Relaxed structures: R-3m RbErO2(10-11) on F-43m GaAs(110)

2 cells of RbErO2(10-11) on 2 of GaAs(110), with [01-1-1] along [1-1-2]; the film is strained by +4.9% and −4.0% in the plane and −0.1% along its normal. The learned potential PET-MAD placed the film on the substrate, for up to three pairs of terminations. DFT then relaxed up to 6 Å on each side of the interface, with the rest of the substrate held and the rest of the film rigid, and the same atoms of each slab alone.

The interface (24 As, 14 Er, 24 Ga, 28 O and 14 Rb atoms), relaxed in r2SCAN+rVV10:
104
Lattice="3.9949 5.6497 0 -3.9949 5.6497 0 0 0 60.48" pbc="T T F"
As -0.008 1.229 7.478
As -0.008 6.878 7.478
Ga -2.005 8.071 8.147
Ga 1.99 8.071 8.147
Ga -0.001 0.015 9.632
Ga -0.001 5.665 9.632
As -2 4.246 9.731
As 1.995 4.246 9.731
As -0.001 1.387 11.697
As -0.001 7.037 11.697
Ga -1.998 8.46 11.729
Ga 1.997 8.46 11.729
Ga 0 0 13.711
As -1.998 4.237 13.711
As 1.997 4.237 13.711
Ga 0 5.65 13.711
As 0 1.412 15.708
Ga -1.997 2.825 15.708
Ga 1.997 2.825 15.708
As 0 7.062 15.708
Ga 0 0 17.706
As -1.998 4.237 17.706
As 1.997 4.237 17.706
Ga 0 5.65 17.706
As 0 1.412 19.703
Ga -1.997 2.825 19.703
Ga 1.997 2.825 19.703
As 0 7.062 19.703
Ga 0 0 21.701
As -1.998 4.237 21.701
As 1.997 4.237 21.701
Ga 0 5.65 21.701
As 0 1.412 23.698
Ga -1.997 2.825 23.698
Ga 1.997 2.825 23.698
As 0 7.062 23.698
Ga 0.003 5.632 25.639
Ga -0.006 0.018 25.748
As -2.003 4.241 25.686
As 2 4.22 25.725
As 0.023 7.148 27.589
Ga -1.927 2.855 27.706
As -0.002 1.363 27.817
Ga 1.953 2.834 27.775
Ga 0 5.177 28.944
As -1.945 4.145 29.791
As 1.917 4.131 29.888
Ga -0.034 11.21 29.871
Rb -0.16 7.424 31.125
O 0.025 0.526 31.631
O 1.6 8.679 32.537
Er -0.342 2.446 32.831
Er -2.314 5.131 32.932
Rb 2.427 4.522 33.606
O -0.284 4.595 33.557
O -2.275 7.352 33.6
Rb 0.404 7.345 34.386
O -0.867 1.946 34.882
O -2.943 4.792 34.952
Er -0.876 4.09 35.744
Er -2.891 6.93 35.716
O 1.109 3.435 36.512
O -0.892 6.211 36.539
Rb 1.808 6.312 37.17
Rb -0.19 9.137 37.17
O 0.446 0.786 37.836
O -1.552 3.611 37.836
Er 0.479 2.928 38.633
Er -1.518 5.753 38.633
O 0.511 5.066 39.431
O -1.486 7.891 39.431
Rb 3.148 5.19 40.098
Rb 1.151 8.014 40.098
O -0.211 2.488 40.763
O -2.208 5.313 40.763
Er -0.177 4.631 41.56
Er -2.175 7.456 41.56
O 1.852 3.944 42.359
O -0.145 6.769 42.359
Rb 2.492 6.892 43.025
Rb 0.494 9.717 43.025
O -0.867 4.191 43.691
O -2.865 7.016 43.691
Er 1.163 3.509 44.488
Er -0.834 6.334 44.488
O 1.196 5.647 45.286
O -0.802 8.472 45.286
Rb 3.833 5.77 45.953
Rb 1.835 8.595 45.953
O 0.522 3.014 46.636
O -1.474 5.838 46.644
Er 0.541 5.158 47.439
Er -1.459 8.002 47.438
O 0.602 7.331 48.231
O 2.619 4.535 48.257
Rb -0.725 1.917 49.184
Rb -2.727 4.757 49.252
O -0.042 4.67 49.597
O -2.058 7.56 49.575
Er 2.071 4.135 50.345
Er -0.011 6.899 50.278
O 1.855 6.154 51.227
O -0.067 8.886 51.217
Rb 1.898 8.254 52.902

The strained slab of R-3m RbErO2(10-11) alone (14 Er, 28 O and 14 Rb atoms), relaxed in r2SCAN+rVV10:
56
Lattice="3.9949 5.6497 0 -3.9949 5.6497 0 0 0 35.84" pbc="T T F"
Rb -0.445 9.374 7.016
O -0.166 0.322 8.417
O -2.257 3.247 8.434
Er -0.394 2.345 9.255
Er -2.295 5.237 9.323
O -0.261 4.558 9.994
O -2.277 7.46 9.963
Rb 2.399 4.56 10.421
Rb 0.415 7.351 10.356
O -0.927 1.95 11.294
O -2.906 4.809 11.322
Er -0.87 4.124 12.109
Er -2.868 6.969 12.108
O 1.123 3.447 12.891
O -0.873 6.273 12.881
Rb 1.82 6.346 13.546
Rb -0.177 9.171 13.546
O 0.458 0.82 14.211
O -1.539 3.645 14.211
Er 0.492 2.963 15.009
Er -1.506 5.788 15.009
O 0.524 5.101 15.807
O -1.474 7.926 15.807
Rb 3.161 5.224 16.473
Rb 1.164 8.049 16.473
O -0.198 2.523 17.139
O -2.196 5.348 17.139
Er -0.165 4.666 17.936
Er -2.162 7.491 17.936
O 1.865 3.979 18.734
O -0.133 6.804 18.734
Rb 2.504 6.927 19.401
Rb 0.507 9.752 19.401
O -0.855 4.226 20.067
O -2.852 7.051 20.067
Er 1.176 3.544 20.864
Er -0.821 6.369 20.864
O 1.208 5.682 21.662
O -0.789 8.507 21.662
Rb 3.845 5.805 22.329
Rb 1.848 8.63 22.329
O 0.535 3.049 23.012
O -1.462 5.873 23.02
Er 0.554 5.193 23.815
Er -1.446 8.036 23.813
O 2.632 4.569 24.632
O 0.615 7.365 24.607
Rb -0.713 1.951 25.559
Rb -2.714 4.791 25.627
O -0.03 4.705 25.973
O -2.046 7.595 25.951
Er 2.083 4.17 26.721
Er 0.002 6.934 26.654
O 1.867 6.188 27.603
O -0.055 8.92 27.593
Rb 1.911 8.288 29.278
